Relaxed structures from a DFT study of these cases:
- MoO2Cl2 adsorbed on a full inhibitor layer of trimethoxy(propyl)silane (bound by Si(nPr)(OMe)3 → SiC6H15O3* + ½ H2; 1.8 per nm²) on bare Pt(111)
- the reaction MoO2Cl2 → MoO2Cl* + Cl* at a full inhibitor layer of trimethoxy(propyl)silane (bound by Si(nPr)(OMe)3 → SiC6H15O3* + ½ H2; 1.8 per nm²) on bare Pt(111)
- the reaction [C6H15O3Si]* + MoO2Cl2 → Cl* + [C6H15O3Si]MoO2Cl* at a full inhibitor layer of trimethoxy(propyl)silane (bound by Si(nPr)(OMe)3 → SiC6H15O3* + ½ H2; 1.8 per nm²) on bare Pt(111)
- MoO2Cl2 adsorbed on a full inhibitor layer of trimethoxy(propyl)silane (bound by Si(nPr)(OMe)3 → SiC6H15O3* + ½ H2; 1.8 per nm²), less one molecule per cell, on bare Pt(111)
- the reaction MoO2Cl2 → MoO2Cl* + Cl* at a full inhibitor layer of trimethoxy(propyl)silane (bound by Si(nPr)(OMe)3 → SiC6H15O3* + ½ H2; 1.8 per nm²), less one molecule per cell, on bare Pt(111)

They can include metastable forms and reference structures, such as a clean host or a free molecule. Learned potentials proposed many of the starting structures, and made any amorphous part.

A slab (C18Cl2H45MoO11Pt100Si3), relaxed in r2SCAN+rVV10 with the first 50 atoms held:
180
Lattice="13.878 0 0 -6.939 12.0187 0 0 0 27.5" pbc="T T F"
Pt 0 1.602 6
Pt 2.776 1.602 6
Pt 5.551 1.602 6
Pt 8.327 1.602 6
Pt 11.102 1.602 6
Pt -1.388 4.006 6
Pt 1.388 4.006 6
Pt 4.163 4.006 6
Pt 6.939 4.006 6
Pt 9.715 4.006 6
Pt -2.776 6.41 6
Pt 0 6.41 6
Pt 2.776 6.41 6
Pt 5.551 6.41 6
Pt 8.327 6.41 6
Pt -4.163 8.814 6
Pt -1.388 8.814 6
Pt 1.388 8.814 6
Pt 4.163 8.814 6
Pt 6.939 8.814 6
Pt -5.551 11.217 6
Pt -2.776 11.217 6
Pt 0 11.217 6
Pt 2.776 11.217 6
Pt 5.551 11.217 6
Pt 1.388 0.801 8.266
Pt 4.163 0.801 8.266
Pt 6.939 0.801 8.266
Pt 9.715 0.801 8.266
Pt 12.49 0.801 8.266
Pt 0 3.205 8.266
Pt 2.776 3.205 8.266
Pt 5.551 3.205 8.266
Pt 8.327 3.205 8.266
Pt 11.102 3.205 8.266
Pt -1.388 5.609 8.266
Pt 1.388 5.609 8.266
Pt 4.163 5.609 8.266
Pt 6.939 5.609 8.266
Pt 9.715 5.609 8.266
Pt -2.776 8.012 8.266
Pt 0 8.012 8.266
Pt 2.776 8.012 8.266
Pt 5.551 8.012 8.266
Pt 8.327 8.012 8.266
Pt -4.163 10.416 8.266
Pt -1.388 10.416 8.266
Pt 1.388 10.416 8.266
Pt 4.163 10.416 8.266
Pt 6.939 10.416 8.266
Pt 2.77 0.016 10.532
Pt 5.553 0.009 10.509
Pt -1.377 2.402 10.487
Pt 1.407 2.38 10.528
Pt 6.927 2.391 10.505
Pt 9.737 2.403 10.492
Pt -2.772 4.828 10.533
Pt 0.01 4.807 10.499
Pt 2.793 4.798 10.506
Pt 5.544 4.796 10.506
Pt 8.327 4.8 10.487
Pt 1.375 7.2 10.5
Pt 4.175 7.226 10.487
Pt 6.959 7.212 10.486
Pt -5.531 9.61 10.496
Pt -2.766 9.615 10.509
Pt -0.012 9.599 10.503
Pt 2.785 9.621 10.507
Pt 5.565 9.631 10.543
Pt 1.415 12.006 10.501
Pt 6.924 11.997 10.539
Pt 4.152 2.389 10.57
Pt -4.136 7.199 10.554
Pt -1.402 7.198 10.569
Pt 4.186 12.005 10.565
Pt 8.346 1.603 12.749
Pt 0 1.591 12.757
Pt 5.569 1.59 12.82
Pt 11.115 1.602 12.792
Pt -1.386 3.989 12.76
Pt 1.386 4.018 12.754
Pt 4.178 4.027 12.816
Pt 6.964 4.014 12.771
Pt 9.714 3.997 12.771
Pt 0.013 6.401 12.813
Pt 2.798 6.414 12.759
Pt 5.569 6.415 12.768
Pt 8.32 6.396 12.779
Pt -4.175 8.814 12.793
Pt -1.38 8.824 12.819
Pt 1.405 8.812 12.76
Pt 4.168 8.787 12.779
Pt 6.954 8.791 12.778
Pt -5.535 11.202 12.781
Pt -2.781 11.208 12.775
Pt 0.006 11.214 12.762
Pt 2.773 11.206 12.827
Pt 2.764 1.596 12.991
Pt -2.802 6.397 13.006
Pt 5.569 11.183 13.006
C 2.636 1.617 15.081
H 0.493 1.868 15.054
C -2.763 6.164 15.084
H 4.355 8.653 15.139
H 6.849 9.317 15.077
C 5.729 11.164 15.094
O 5.534 1.599 15.206
H 1.366 3.37 15.245
H -2.411 5.125 15.172
H 8.995 5.776 15.221
O 0.004 6.448 15.246
H -4.585 8.326 15.244
H 9.806 3.02 15.331
O 4.17 3.987 15.303
O -1.314 8.783 15.26
O 2.773 11.377 15.262
H 6.569 11.853 15.255
H 2.599 0.556 15.366
H 7.508 1.105 15.447
H 7.186 2.849 15.439
H 1.799 7.48 15.387
H 0.909 10.567 15.403
O 11.25 1.554 15.453
C 1.362 2.319 15.568
H 5.914 5.071 15.641
H 4.398 5.985 15.632
H -1.338 10.808 15.55
Si 4.172 2.401 15.736
H 1.865 5.732 15.704
Si -1.384 7.206 15.737
C 6.102 9.82 15.721
H -2.919 10.025 15.722
C 6.819 1.879 15.789
C 9.774 6.284 15.811
Si 4.221 11.965 15.8
C 1.282 6.642 15.864
C -1.853 9.927 15.938
C 4.866 5.055 15.955
C 4.973 8.853 16.033
C 1.823 10.603 15.999
C 10.415 2.519 16.092
C 9.324 7.696 16.144
H 2.189 9.586 16.143
H 5.379 7.898 16.369
H 11.051 3.258 16.585
H 8.322 7.702 16.58
H 6.647 10.028 16.65
H 9.85 5.71 16.747
H 9.761 2.055 16.838
H 4.323 9.239 16.823
H 6.745 1.875 16.879
H 1.161 6.832 16.933
H -3.871 8.163 16.861
H 4.791 4.943 17.038
H -1.692 9.826 17.013
H 1.634 11.065 16.97
C 1.109 2.246 17.075
H 0.109 2.629 17.297
H 1.161 1.214 17.429
O 4.303 2.435 17.371
O -1.353 7.309 17.372
O -5.059 10.835 17.353
O 4.092 11.773 17.424
H 1.836 2.833 17.639
H 3.635 0.493 17.743
H -0.863 5.315 17.764
H 6.124 11.994 17.858
H 5.322 0.819 18.198
C 4.314 1.246 18.153
C -1.375 6.17 18.22
C 12.078 0.103 18.318
H -2.405 5.883 18.452
H 11.982 1.147 18.635
Mo -5.18 10.196 18.917
O 7.507 9.001 18.953
H 3.992 1.497 19.164
H -0.867 6.424 19.151
H 5.077 11.478 19.195
Cl -3.176 9.38 19.598
Cl -5.732 11.875 20.337

A slab (C18Cl2H45MoO11Pt100Si3), relaxed in r2SCAN+rVV10 with the first 50 atoms held:
180
Lattice="13.878 0 0 -6.939 12.0187 0 0 0 27.5" pbc="T T F"
Pt 0 1.602 6
Pt 2.776 1.602 6
Pt 5.551 1.602 6
Pt 8.327 1.602 6
Pt 11.102 1.602 6
Pt -1.388 4.006 6
Pt 1.388 4.006 6
Pt 4.163 4.006 6
Pt 6.939 4.006 6
Pt 9.715 4.006 6
Pt -2.776 6.41 6
Pt 0 6.41 6
Pt 2.776 6.41 6
Pt 5.551 6.41 6
Pt 8.327 6.41 6
Pt -4.163 8.814 6
Pt -1.388 8.814 6
Pt 1.388 8.814 6
Pt 4.163 8.814 6
Pt 6.939 8.814 6
Pt -5.551 11.217 6
Pt -2.776 11.217 6
Pt 0 11.217 6
Pt 2.776 11.217 6
Pt 5.551 11.217 6
Pt 1.388 0.801 8.266
Pt 4.163 0.801 8.266
Pt 6.939 0.801 8.266
Pt 9.715 0.801 8.266
Pt 12.49 0.801 8.266
Pt 0 3.205 8.266
Pt 2.776 3.205 8.266
Pt 5.551 3.205 8.266
Pt 8.327 3.205 8.266
Pt 11.102 3.205 8.266
Pt -1.388 5.609 8.266
Pt 1.388 5.609 8.266
Pt 4.163 5.609 8.266
Pt 6.939 5.609 8.266
Pt 9.715 5.609 8.266
Pt -2.776 8.012 8.266
Pt 0 8.012 8.266
Pt 2.776 8.012 8.266
Pt 5.551 8.012 8.266
Pt 8.327 8.012 8.266
Pt -4.163 10.416 8.266
Pt -1.388 10.416 8.266
Pt 1.388 10.416 8.266
Pt 4.163 10.416 8.266
Pt 6.939 10.416 8.266
Pt 2.769 0.023 10.535
Pt 5.552 0.01 10.509
Pt -1.387 2.404 10.485
Pt 1.405 2.387 10.52
Pt 6.921 2.393 10.508
Pt 9.728 2.403 10.498
Pt -2.784 4.831 10.528
Pt 0.006 4.809 10.491
Pt 2.79 4.811 10.493
Pt 5.546 4.801 10.5
Pt 8.316 4.8 10.495
Pt 1.38 7.205 10.501
Pt 4.175 7.231 10.491
Pt 6.953 7.214 10.49
Pt -5.531 9.614 10.492
Pt -2.762 9.62 10.521
Pt -0.011 9.606 10.508
Pt 2.786 9.627 10.51
Pt 5.562 9.637 10.546
Pt 1.417 12.011 10.511
Pt 6.921 11.999 10.532
Pt 4.144 2.386 10.563
Pt -4.142 7.203 10.553
Pt -1.404 7.202 10.562
Pt 4.184 12.007 10.575
Pt -0.011 1.603 12.736
Pt -1.395 4.001 12.747
Pt 1.396 4.035 12.74
Pt 5.548 1.619 12.827
Pt 8.319 1.618 12.775
Pt 11.099 1.615 12.797
Pt 4.172 4.023 12.786
Pt 6.939 4.013 12.792
Pt 9.699 4.005 12.77
Pt 0.016 6.407 12.796
Pt 2.808 6.414 12.775
Pt 5.56 6.408 12.78
Pt 8.312 6.4 12.781
Pt -4.18 8.828 12.79
Pt -1.379 8.83 12.821
Pt 1.411 8.816 12.753
Pt 4.175 8.793 12.786
Pt 6.951 8.794 12.772
Pt -5.535 11.22 12.772
Pt -2.787 11.237 12.781
Pt -0.006 11.24 12.765
Pt 2.767 11.221 12.84
Pt 2.758 1.635 13.02
Pt -2.808 6.4 12.992
Pt 5.58 11.19 13.016
H 0.353 2.186 14.921
C 2.442 1.662 15.093
C -2.781 6.178 15.072
O -1.233 8.723 15.142
H 7.126 9.554 15.13
C 5.797 11.253 15.1
H 13.498 0.018 15.223
H 1.409 3.571 15.162
H -2.488 5.122 15.17
H 8.96 5.909 15.223
H 2.065 6.541 15.246
H -4.483 8.438 15.195
H 4.735 8.619 15.177
O 2.815 11.262 15.248
H 2.219 0.615 15.314
H 9.424 2.68 15.331
O 0.015 6.355 15.272
H 7.251 0.746 15.447
O 5.352 1.495 15.39
O 11.137 1.523 15.441
H -1.103 10.744 15.424
C 1.242 2.531 15.485
H 5.977 4.255 15.477
H 1.038 10.294 15.521
H 4.822 5.587 15.55
H 2.467 9.25 15.614
H -2.73 10.079 15.631
Si -1.358 7.169 15.702
C 9.767 6.387 15.801
C -1.673 9.908 15.83
C 6.326 9.977 15.76
Si 4.227 11.934 15.795
C 2.061 10.226 15.89
Si 3.974 2.158 15.988
C 1.254 6.493 15.982
C 6.578 1.303 16.103
C 10.203 2.414 16.054
O 4.042 3.777 16.105
C 5.144 4.672 16.055
C -4.486 7.827 16.111
C 5.307 8.894 16.077
H 7.043 2.265 16.334
H 10.738 3.319 16.348
H 5.802 7.986 16.429
H 8.389 7.892 16.538
H 1.399 5.617 16.618
H 1.259 7.399 16.593
H 9.818 5.823 16.746
H 6.841 10.271 16.688
H -3.794 8.282 16.825
H 4.603 9.217 16.849
H 9.748 1.959 16.94
H -1.491 9.798 16.898
H 6.399 0.737 17.022
C 0.869 2.517 16.964
H 2.09 10.361 16.973
O -4.278 11.318 16.976
H -0.062 3.071 17.11
H 5.477 4.918 17.069
H 0.711 1.497 17.32
O -1.349 7.372 17.325
O 4.095 11.748 17.419
O 3.908 1.632 17.619
H 1.637 2.973 17.592
H -1.305 5.327 17.774
H 5.502 2.889 18.129
H 12.14 1.311 18.208
C -1.49 6.3 18.245
H 6.013 11.749 18.237
C 11.987 0.236 18.344
C 4.598 2.472 18.573
Mo -3.74 11.611 18.555
H -2.498 6.303 18.666
O -2.07 11.386 18.71
H 3.941 3.281 18.894
H -0.771 6.435 19.054
H 11.611 0.056 19.35
H 4.881 1.863 19.428
Cl -4.547 9.749 19.602
Cl 2.08 1.054 19.961

A slab (C18Cl2H45MoO11Pt100Si3), relaxed in r2SCAN+rVV10 with the first 50 atoms held:
180
Lattice="13.878 0 0 -6.939 12.0187 0 0 0 27.5" pbc="T T F"
Pt 0 1.602 6
Pt 2.776 1.602 6
Pt 5.551 1.602 6
Pt 8.327 1.602 6
Pt 11.102 1.602 6
Pt -1.388 4.006 6
Pt 1.388 4.006 6
Pt 4.163 4.006 6
Pt 6.939 4.006 6
Pt 9.715 4.006 6
Pt -2.776 6.41 6
Pt 0 6.41 6
Pt 2.776 6.41 6
Pt 5.551 6.41 6
Pt 8.327 6.41 6
Pt -4.163 8.814 6
Pt -1.388 8.814 6
Pt 1.388 8.814 6
Pt 4.163 8.814 6
Pt 6.939 8.814 6
Pt -5.551 11.217 6
Pt -2.776 11.217 6
Pt 0 11.217 6
Pt 2.776 11.217 6
Pt 5.551 11.217 6
Pt 1.388 0.801 8.266
Pt 4.163 0.801 8.266
Pt 6.939 0.801 8.266
Pt 9.715 0.801 8.266
Pt 12.49 0.801 8.266
Pt 0 3.205 8.266
Pt 2.776 3.205 8.266
Pt 5.551 3.205 8.266
Pt 8.327 3.205 8.266
Pt 11.102 3.205 8.266
Pt -1.388 5.609 8.266
Pt 1.388 5.609 8.266
Pt 4.163 5.609 8.266
Pt 6.939 5.609 8.266
Pt 9.715 5.609 8.266
Pt -2.776 8.012 8.266
Pt 0 8.012 8.266
Pt 2.776 8.012 8.266
Pt 5.551 8.012 8.266
Pt 8.327 8.012 8.266
Pt -4.163 10.416 8.266
Pt -1.388 10.416 8.266
Pt 1.388 10.416 8.266
Pt 4.163 10.416 8.266
Pt 6.939 10.416 8.266
Pt 5.521 -0.001 10.537
Pt 8.342 0.004 10.464
Pt 11.153 0.001 10.539
Pt -1.365 2.402 10.485
Pt 1.407 2.371 10.547
Pt 6.928 2.395 10.496
Pt 9.74 2.413 10.475
Pt -2.776 4.849 10.514
Pt 0.011 4.808 10.491
Pt 2.794 4.794 10.492
Pt 5.564 4.833 10.529
Pt 8.343 4.819 10.48
Pt 1.383 7.203 10.492
Pt 4.19 7.219 10.502
Pt 6.966 7.224 10.491
Pt -5.509 9.63 10.545
Pt -2.778 9.638 10.55
Pt -0.019 9.607 10.488
Pt 2.784 9.623 10.475
Pt 5.578 9.641 10.527
Pt 2.765 0.017 10.616
Pt 4.169 2.387 10.563
Pt -4.115 7.248 10.573
Pt -1.392 7.208 10.558
Pt -6.922 11.99 10.6
Pt 8.385 1.619 12.749
Pt -1.39 4.009 12.737
Pt 2.783 6.42 12.75
Pt 8.376 6.389 12.746
Pt 4.143 8.809 12.733
Pt 6.955 8.819 12.746
Pt 0.077 11.228 12.739
Pt 11.099 1.616 12.787
Pt -0.033 1.671 12.815
Pt 5.632 1.673 12.834
Pt 7.005 4.019 12.762
Pt 9.74 3.992 12.766
Pt 1.389 4.052 12.756
Pt 4.205 4.058 12.786
Pt 0.019 6.424 12.813
Pt 5.586 6.41 12.838
Pt -1.339 8.829 12.802
Pt 1.405 8.829 12.75
Pt 2.763 11.248 12.756
Pt -2.676 11.303 12.85
Pt -4.139 8.728 12.911
Pt -5.677 11.316 12.89
Pt 2.815 1.733 13.02
Pt -2.739 6.378 13.022
Pt 5.442 11.201 13.049
H 4.145 8.962 14.824
Mo -4.165 10.114 14.934
H 1.106 3.258 15.004
O -5.595 11.136 15.003
O -2.81 11.217 15.005
O 5.781 1.427 15.052
C 2.849 1.999 15.1
H -2.153 5.07 15.125
C -2.671 6.038 15.086
Cl 5.874 6.836 15.102
C 5.27 10.802 15.095
H 7.458 0.241 15.23
H 9.361 4.97 15.152
H 2.608 4.132 15.33
H 1.7 7.735 15.308
H 3.156 10.349 15.324
H 6.216 10.293 15.315
H 2.318 1.095 15.422
O 0.061 6.453 15.351
O -1.447 8.723 15.438
O -0.919 1.604 15.524
H 7.743 1.979 15.455
H 9.165 6.667 15.518
H 0.43 9.623 15.484
C 4.126 9.866 15.486
H 11.493 3.07 15.628
C 2.051 3.222 15.567
H -0.703 3.643 15.597
C 7.052 1.158 15.664
C 9.821 5.813 15.692
H 2.033 6.062 15.786
Si -1.381 7.123 15.845
Si 4.514 2.096 15.918
C 1.322 6.882 15.882
C -1.37 2.874 15.988
C -0.514 9.643 16.037
H -0.948 10.635 15.954
Si 12.091 0.326 16.114
H 6.875 4.182 16.066
O 4.871 3.664 16.172
O 10.516 0.732 16.265
H 6.912 1.038 16.74
C 6.077 4.073 16.808
H 1.22 7.161 16.935
Cl -4.381 8.941 16.89
C 4.227 9.331 16.915
H 9.548 2.355 17.086
H -1.358 2.917 17.084
C 1.718 3.2 17.06
H 3.466 8.565 17.083
H 5.202 8.871 17.083
H -0.352 9.387 17.085
C 9.836 5.47 17.182
H 1.129 2.316 17.314
H 1.135 4.085 17.326
H 5.907 5.046 17.266
H -6.175 11.987 17.281
O 4.569 1.413 17.402
C 9.929 1.374 17.384
H 10.495 4.621 17.387
H 2.982 0.069 17.469
H 8.829 5.198 17.506
O -1.34 7.162 17.482
H 6.379 3.36 17.582
H 4.086 10.127 17.649
O 12.594 0.083 17.66
H 9.095 0.767 17.744
H 2.623 3.203 17.671
H -2.348 11.37 17.656
H -0.915 5.137 17.787
H 10.17 6.314 17.785
C 3.978 0.225 17.891
H 6.972 10.532 17.98
C 6.952 11.625 17.988
H 10.64 1.499 18.204
C -0.95 6.091 18.323
H 0.039 6.287 18.746
H 3.886 0.314 18.975
H -6.672 11.978 18.989
H -1.67 6.003 19.139

A slab (C18H45O9Pt100Si3), relaxed in r2SCAN+rVV10 with the first 50 atoms held:
175
Lattice="13.878 0 0 -6.939 12.0187 0 0 0 27.5" pbc="T T F"
Pt 0 1.602 6
Pt 2.776 1.602 6
Pt 5.551 1.602 6
Pt 8.327 1.602 6
Pt 11.102 1.602 6
Pt -1.388 4.006 6
Pt 1.388 4.006 6
Pt 4.163 4.006 6
Pt 6.939 4.006 6
Pt 9.715 4.006 6
Pt -2.776 6.41 6
Pt 0 6.41 6
Pt 2.776 6.41 6
Pt 5.551 6.41 6
Pt 8.327 6.41 6
Pt -4.163 8.814 6
Pt -1.388 8.814 6
Pt 1.388 8.814 6
Pt 4.163 8.814 6
Pt 6.939 8.814 6
Pt -5.551 11.217 6
Pt -2.776 11.217 6
Pt 0 11.217 6
Pt 2.776 11.217 6
Pt 5.551 11.217 6
Pt 1.388 0.801 8.266
Pt 4.163 0.801 8.266
Pt 6.939 0.801 8.266
Pt 9.715 0.801 8.266
Pt 12.49 0.801 8.266
Pt 0 3.205 8.266
Pt 2.776 3.205 8.266
Pt 5.551 3.205 8.266
Pt 8.327 3.205 8.266
Pt 11.102 3.205 8.266
Pt -1.388 5.609 8.266
Pt 1.388 5.609 8.266
Pt 4.163 5.609 8.266
Pt 6.939 5.609 8.266
Pt 9.715 5.609 8.266
Pt -2.776 8.012 8.266
Pt 0 8.012 8.266
Pt 2.776 8.012 8.266
Pt 5.551 8.012 8.266
Pt 8.327 8.012 8.266
Pt -4.163 10.416 8.266
Pt -1.388 10.416 8.266
Pt 1.388 10.416 8.266
Pt 4.163 10.416 8.266
Pt 6.939 10.416 8.266
Pt 2.77 0.016 10.536
Pt 5.552 0.009 10.51
Pt -1.375 2.403 10.489
Pt 1.408 2.379 10.532
Pt 6.927 2.393 10.504
Pt 9.736 2.406 10.492
Pt -2.771 4.826 10.54
Pt 0.011 4.802 10.502
Pt 2.791 4.798 10.503
Pt 5.546 4.797 10.506
Pt 8.328 4.801 10.492
Pt -4.136 7.201 10.548
Pt 1.377 7.197 10.5
Pt 4.176 7.224 10.488
Pt 6.957 7.212 10.488
Pt -5.536 9.613 10.497
Pt -2.767 9.619 10.501
Pt -0.007 9.602 10.498
Pt 2.785 9.62 10.507
Pt 5.562 9.634 10.545
Pt 1.414 12.008 10.504
Pt 6.923 12 10.545
Pt 4.151 2.388 10.568
Pt -1.399 7.195 10.56
Pt 4.186 12.006 10.565
Pt 0.001 1.596 12.768
Pt 5.57 1.593 12.82
Pt 8.345 1.604 12.754
Pt 11.114 1.607 12.786
Pt -1.387 3.988 12.772
Pt 1.389 4.014 12.761
Pt 4.176 4.025 12.805
Pt 6.959 4.013 12.778
Pt 9.714 3.996 12.781
Pt 0.009 6.401 12.806
Pt 2.8 6.412 12.76
Pt 5.562 6.415 12.772
Pt 8.322 6.396 12.776
Pt -4.163 8.826 12.784
Pt -1.377 8.828 12.799
Pt 1.4 8.812 12.76
Pt 4.165 8.789 12.781
Pt 6.958 8.794 12.772
Pt -5.532 11.208 12.785
Pt -2.772 11.207 12.783
Pt 0.005 11.214 12.766
Pt 2.774 11.209 12.823
Pt 2.77 1.602 12.996
Pt -2.789 6.403 12.994
Pt 5.57 11.194 13.016
H 6.667 9.16 14.949
H 0.509 1.785 15.046
H 8.837 6.385 15.023
C 2.661 1.577 15.085
C -2.888 6.297 15.079
C 5.705 11.091 15.106
O 5.537 1.585 15.232
O -0.032 6.372 15.207
H 2.677 0.504 15.333
H 9.78 2.943 15.312
H -2.805 5.22 15.282
H 1.126 10.098 15.329
O 2.78 11.298 15.262
H 6.593 11.697 15.337
H 1.347 3.272 15.411
O 4.156 3.974 15.428
H 1.742 7.433 15.387
O -1.253 8.729 15.444
H 7.475 0.974 15.483
O 11.244 1.506 15.514
H 7.255 2.733 15.473
H -4.309 7.889 15.521
H 5.022 9.068 15.531
C 1.363 2.194 15.617
H 5.999 4.923 15.603
H 1.858 5.669 15.571
C 9.656 6.803 15.641
C 5.938 9.667 15.618
H -2.968 9.877 15.692
C 6.829 1.787 15.821
Si 4.176 2.373 15.774
H 4.565 5.946 15.77
C 1.259 6.549 15.812
Si -1.392 7.13 15.773
H -1.421 10.728 15.804
Si 4.21 11.915 15.82
C 4.989 4.972 16.023
C 1.945 10.389 15.99
C 10.364 2.458 16.104
C -1.943 9.806 16.071
H 2.506 9.498 16.279
H 10.964 3.214 16.617
H 9.683 1.99 16.823
H 6.753 1.788 16.912
H 1.158 6.659 16.895
H 1.557 10.877 16.887
C 6.504 9.591 17.034
C 1.102 1.938 17.101
H 5.019 4.84 17.108
C 9.391 6.4 17.091
H 7.421 10.182 17.114
H 9.494 5.318 17.218
H -1.949 9.673 17.157
H 1.14 0.866 17.319
H 6.753 8.557 17.284
H 0.106 2.297 17.37
O 4.295 2.331 17.417
H 8.373 6.67 17.377
O -1.312 7.045 17.415
O 4.025 11.715 17.445
H -0.701 5.043 17.461
H 4.959 0.354 17.57
H 1.834 2.44 17.737
H -3.799 6.892 17.782
H 5.792 9.953 17.777
C 4.423 1.119 18.142
C -1.169 5.806 18.094
H 12.835 0.236 18.196
C 11.769 0.351 18.41
H 3.437 0.726 18.407
H -2.143 5.435 18.424
H 11.538 1.42 18.453
H -0.538 5.962 18.971
H 4.978 1.321 19.06
H 4.621 11.926 19.385

A slab (C18Cl2H45MoO11Pt100Si3), relaxed in r2SCAN+rVV10 with the first 50 atoms held:
180
Lattice="13.878 0 0 -6.939 12.0187 0 0 0 27.5" pbc="T T F"
Pt 0 1.602 6
Pt 2.776 1.602 6
Pt 5.551 1.602 6
Pt 8.327 1.602 6
Pt 11.102 1.602 6
Pt -1.388 4.006 6
Pt 1.388 4.006 6
Pt 4.163 4.006 6
Pt 6.939 4.006 6
Pt 9.715 4.006 6
Pt -2.776 6.41 6
Pt 0 6.41 6
Pt 2.776 6.41 6
Pt 5.551 6.41 6
Pt 8.327 6.41 6
Pt -4.163 8.814 6
Pt -1.388 8.814 6
Pt 1.388 8.814 6
Pt 4.163 8.814 6
Pt 6.939 8.814 6
Pt -5.551 11.217 6
Pt -2.776 11.217 6
Pt 0 11.217 6
Pt 2.776 11.217 6
Pt 5.551 11.217 6
Pt 1.388 0.801 8.266
Pt 4.163 0.801 8.266
Pt 6.939 0.801 8.266
Pt 9.715 0.801 8.266
Pt 12.49 0.801 8.266
Pt 0 3.205 8.266
Pt 2.776 3.205 8.266
Pt 5.551 3.205 8.266
Pt 8.327 3.205 8.266
Pt 11.102 3.205 8.266
Pt -1.388 5.609 8.266
Pt 1.388 5.609 8.266
Pt 4.163 5.609 8.266
Pt 6.939 5.609 8.266
Pt 9.715 5.609 8.266
Pt -2.776 8.012 8.266
Pt 0 8.012 8.266
Pt 2.776 8.012 8.266
Pt 5.551 8.012 8.266
Pt 8.327 8.012 8.266
Pt -4.163 10.416 8.266
Pt -1.388 10.416 8.266
Pt 1.388 10.416 8.266
Pt 4.163 10.416 8.266
Pt 6.939 10.416 8.266
Pt 2.788 0.025 10.53
Pt 5.574 0.025 10.547
Pt 1.426 2.386 10.508
Pt 9.709 2.378 10.528
Pt 12.483 2.406 10.482
Pt -2.76 4.833 10.517
Pt 0.026 4.803 10.496
Pt 2.811 4.782 10.496
Pt 5.553 4.77 10.532
Pt 8.321 4.785 10.491
Pt -4.114 7.201 10.528
Pt 1.376 7.196 10.499
Pt 4.171 7.208 10.474
Pt 6.958 7.195 10.474
Pt -5.522 9.607 10.479
Pt -2.752 9.635 10.496
Pt -0.003 9.641 10.521
Pt 2.781 9.612 10.499
Pt 5.566 9.621 10.526
Pt 1.407 12.011 10.543
Pt 6.933 11.999 10.519
Pt 4.168 2.358 10.626
Pt 6.926 2.397 10.581
Pt -1.378 7.199 10.561
Pt 4.192 11.997 10.56
Pt 0.016 1.601 12.712
Pt 9.794 4.056 12.726
Pt 8.371 6.431 12.733
Pt 6.982 8.767 12.748
Pt 8.422 1.621 12.811
Pt 11.186 1.576 12.796
Pt -1.356 4.017 12.762
Pt 1.391 4.023 12.76
Pt 4.134 4.012 12.831
Pt 6.956 4.041 12.844
Pt 0.014 6.407 12.832
Pt 2.804 6.394 12.762
Pt 5.551 6.414 12.757
Pt -4.141 8.83 12.769
Pt -1.387 8.787 12.803
Pt 1.412 8.761 12.759
Pt 4.195 8.752 12.768
Pt -0.008 11.127 12.839
Pt 2.832 11.139 12.805
Pt -5.508 11.197 12.75
Pt -2.785 11.208 12.778
Pt 5.462 1.635 12.972
Pt -2.754 6.437 13.037
Pt 5.638 11.117 12.976
Pt 2.69 1.621 13.104
O 8.465 1.571 14.864
H 0.006 2.013 14.872
O -0.063 11.353 15.05
Mo 6.781 1.064 15.054
O 11.222 1.399 15.099
C 2.106 1.509 15.13
Cl 7.358 4.464 15.107
C -2.889 6.442 15.12
H 8.907 7.007 15.089
C 5.938 11.163 15.055
H 6.65 11.991 15.125
H 1.926 0.43 15.245
O -0.002 6.16 15.218
H 5.229 8.381 15.192
H 7.465 9.651 15.179
O 2.965 11.109 15.184
H -3.107 5.387 15.34
H 1.905 5.416 15.343
H -2.494 10.739 15.347
H -3.88 8.346 15.435
H 3.127 9.045 15.395
H 0.954 3.316 15.535
H 1.484 9.731 15.457
C 0.834 2.227 15.583
H 10.016 3.013 15.564
H 11.784 3.305 15.577
C -4.062 7.283 15.643
O 4.231 3.383 15.658
H 1.768 7.149 15.692
Si 4.358 11.867 15.683
C 10.988 2.603 15.839
C 1.293 6.175 15.837
C 2.519 9.873 15.764
C 6.59 9.974 15.764
O 4.673 0.711 15.884
H 4.666 5.359 15.896
Si -1.303 6.868 15.983
Si 3.592 1.963 16.117
C 5.727 8.766 16.09
O -1.092 8.473 16.177
C -2.656 11.381 16.216
C 4.466 4.496 16.531
H 6.337 7.951 16.487
H -3.71 11.353 16.5
H 7 10.368 16.708
H 4.965 9.012 16.835
H 11.011 2.392 16.909
H 1.202 5.953 16.904
H 2.581 9.93 16.854
C 0.379 1.786 16.98
H -2.044 11.04 17.048
H 0.476 0.703 17.1
H -0.67 2.03 17.145
C 9.525 7.08 17.132
H -0.14 10.036 17.085
H -0.694 4.328 17.21
H 5.333 4.303 17.162
H 3.591 4.68 17.158
Cl 6.904 1.789 17.32
H 9.32 6.026 17.34
C -0.435 9.014 17.322
O 4.357 11.887 17.312
H 8.64 7.652 17.418
O -1.246 6.31 17.53
H 9.263 0.328 17.571
H 0.457 8.44 17.586
O 3.311 2.121 17.715
H 0.972 2.26 17.76
H -3.522 7.397 17.765
H -2.322 4.576 17.885
C -1.291 4.944 17.89
C 10.176 0.158 18.147
H -1.107 9.01 18.184
H 2.714 0.41 18.732
H 4.47 0.743 18.74
H 10.386 1.054 18.735
C 3.476 1.195 18.771
H 3.083 11.34 18.833
H -0.888 4.839 18.898
H 3.368 1.735 19.712
